Relaxed point defects in NiSi (Pmmn)

Each is one defect in a periodic cell, named by the atoms that it adds and removes. Nearby atoms may have rearranged, and its site needn't be the most stable one. Unless it was free, the lattice is the bulk crystal's, which may come from another functional.

Pb in place of one Ni atom (Ni31PbSi32), relaxed in r2SCAN:
64
Lattice="0 0 -9.3382 5.926 -6.5439 4.6691 -5.926 -6.5439 -4.6691" pbc="T T T"
Pb -5.185 -5.726 -13.316
Si -2.195 -5.726 -10.955
Si -2.187 -9.034 -10.927
Si -2.187 -2.418 -10.927
Si -5.185 -5.726 -10.778
Ni -3.692 -7.339 -10.09
Ni -3.692 -4.112 -10.09
Ni 0.741 -9.036 -8.593
Ni -2.327 -8.912 -8.626
Ni -5.185 -5.726 -8.619
Ni -2.19 -5.726 -8.613
Ni 0.741 -5.726 -8.609
Ni 0.741 -2.415 -8.593
Si -1.005 -10.444 -7.692
Si -0.721 -7.371 -7.741
Si -3.697 -7.33 -7.723
Si -3.697 -4.122 -7.723
Si -0.721 -4.08 -7.741
Si -5.185 -5.726 -6.465
Si -2.258 -8.962 -6.258
Si 0.741 -9.037 -6.289
Si -2.176 -5.726 -6.27
Si 0.741 -5.726 -6.283
Si 3.657 -5.726 -6.27
Si 0.741 -2.415 -6.289
Ni -0.753 -10.656 -5.421
Ni -3.65 -7.376 -5.389
Ni -0.708 -7.378 -5.411
Ni 2.19 -7.378 -5.411
Ni -3.65 -4.075 -5.389
Ni -0.708 -4.073 -5.411
Ni 2.19 -4.073 -5.411
Ni -2.118 -9.083 -3.956
Ni 3.599 -9.083 -3.956
Ni -2.118 -2.368 -3.956
Ni 0.741 -9.046 -3.939
Ni -2.134 -5.726 -3.928
Ni 0.741 -5.726 -3.945
Ni 3.615 -5.726 -3.928
Ni 0.741 -2.406 -3.939
Si -0.748 -10.666 -3.053
Si -0.683 -7.379 -3.065
Si 2.165 -7.379 -3.065
Si -0.683 -4.073 -3.065
Si 2.165 -4.073 -3.065
Si -3.44 -7.552 -3.023
Si 4.921 -7.552 -3.023
Si -3.44 -3.9 -3.023
Si 0.741 -9.021 -1.596
Si 3.668 -9.034 -1.589
Si 0.741 -5.726 -1.597
Si 3.676 -5.726 -1.617
Si 0.741 -2.431 -1.596
Ni 5.173 -7.339 -0.752
Ni -0.794 -10.619 -0.719
Ni -0.718 -7.374 -0.731
Ni 2.199 -7.374 -0.731
Ni -0.718 -4.078 -0.731
Ni 2.199 -4.078 -0.731
Ni 3.672 -5.726 0.726
Si 2.202 -7.371 1.597
Si 5.178 -7.33 1.616
Si 2.202 -4.08 1.597
Ni 5.132 -7.376 3.95

Pb in place of one Si atom (Ni32PbSi31), relaxed in r2SCAN:
64
Lattice="0 0 -9.3382 5.926 -6.5439 4.6691 -5.926 -6.5439 -4.6691" pbc="T T T"
Ni -5.185 -5.726 -13.362
Si -2.18 -9.044 -10.96
Si -2.136 -5.726 -10.95
Si -2.18 -2.408 -10.96
Pb -5.185 -5.726 -10.866
Ni -3.528 -7.466 -10.046
Ni -3.528 -3.986 -10.046
Ni -2.224 -9.005 -8.603
Ni 0.741 -9.024 -8.609
Ni -2.181 -5.726 -8.604
Ni 0.741 -5.726 -8.61
Ni 0.741 -2.428 -8.609
Ni -5.185 -5.726 -8.445
Si -0.822 -10.591 -7.76
Si -3.683 -7.354 -7.727
Si -0.72 -7.373 -7.737
Si -3.683 -4.098 -7.727
Si -0.72 -4.079 -7.737
Si -2.265 -8.952 -6.291
Si 0.741 -9.039 -6.273
Si -2.187 -5.726 -6.276
Si 0.741 -5.726 -6.276
Si 3.668 -5.726 -6.276
Si -2.265 -2.5 -6.291
Si 0.741 -2.413 -6.273
Si -5.185 -5.726 -6.242
Ni -0.917 -10.53 -5.377
Ni -3.683 -7.351 -5.402
Ni -0.72 -7.377 -5.406
Ni 2.201 -7.377 -5.406
Ni -3.683 -4.101 -5.402
Ni -0.72 -4.075 -5.406
Ni 2.201 -4.075 -5.406
Ni -2.221 -8.99 -3.933
Ni 0.741 -9.026 -3.946
Ni 3.703 -8.99 -3.933
Ni -2.181 -5.726 -3.943
Ni 0.741 -5.726 -3.945
Ni 3.663 -5.726 -3.943
Ni -2.221 -2.462 -3.933
Ni 0.741 -2.426 -3.946
Si -0.761 -10.642 -3.058
Si -3.623 -7.405 -3.091
Si -0.71 -7.376 -3.073
Si 2.192 -7.376 -3.073
Si 5.104 -7.405 -3.091
Si -0.71 -4.076 -3.073
Si 2.192 -4.076 -3.073
Si -3.623 -4.047 -3.091
Si 0.741 -9.026 -1.607
Si 0.741 -5.726 -1.605
Si 3.618 -5.726 -1.612
Si 0.741 -2.426 -1.607
Ni -0.761 -10.645 -0.732
Ni 5.009 -7.466 -0.708
Ni -0.721 -7.381 -0.735
Ni 2.203 -7.381 -0.735
Ni -0.721 -4.071 -0.735
Ni 2.203 -4.071 -0.735
Ni 3.662 -5.726 0.734
Si 2.202 -7.373 1.602
Si 5.165 -7.354 1.611
Si 2.202 -4.079 1.602
Ni 5.165 -7.351 3.937
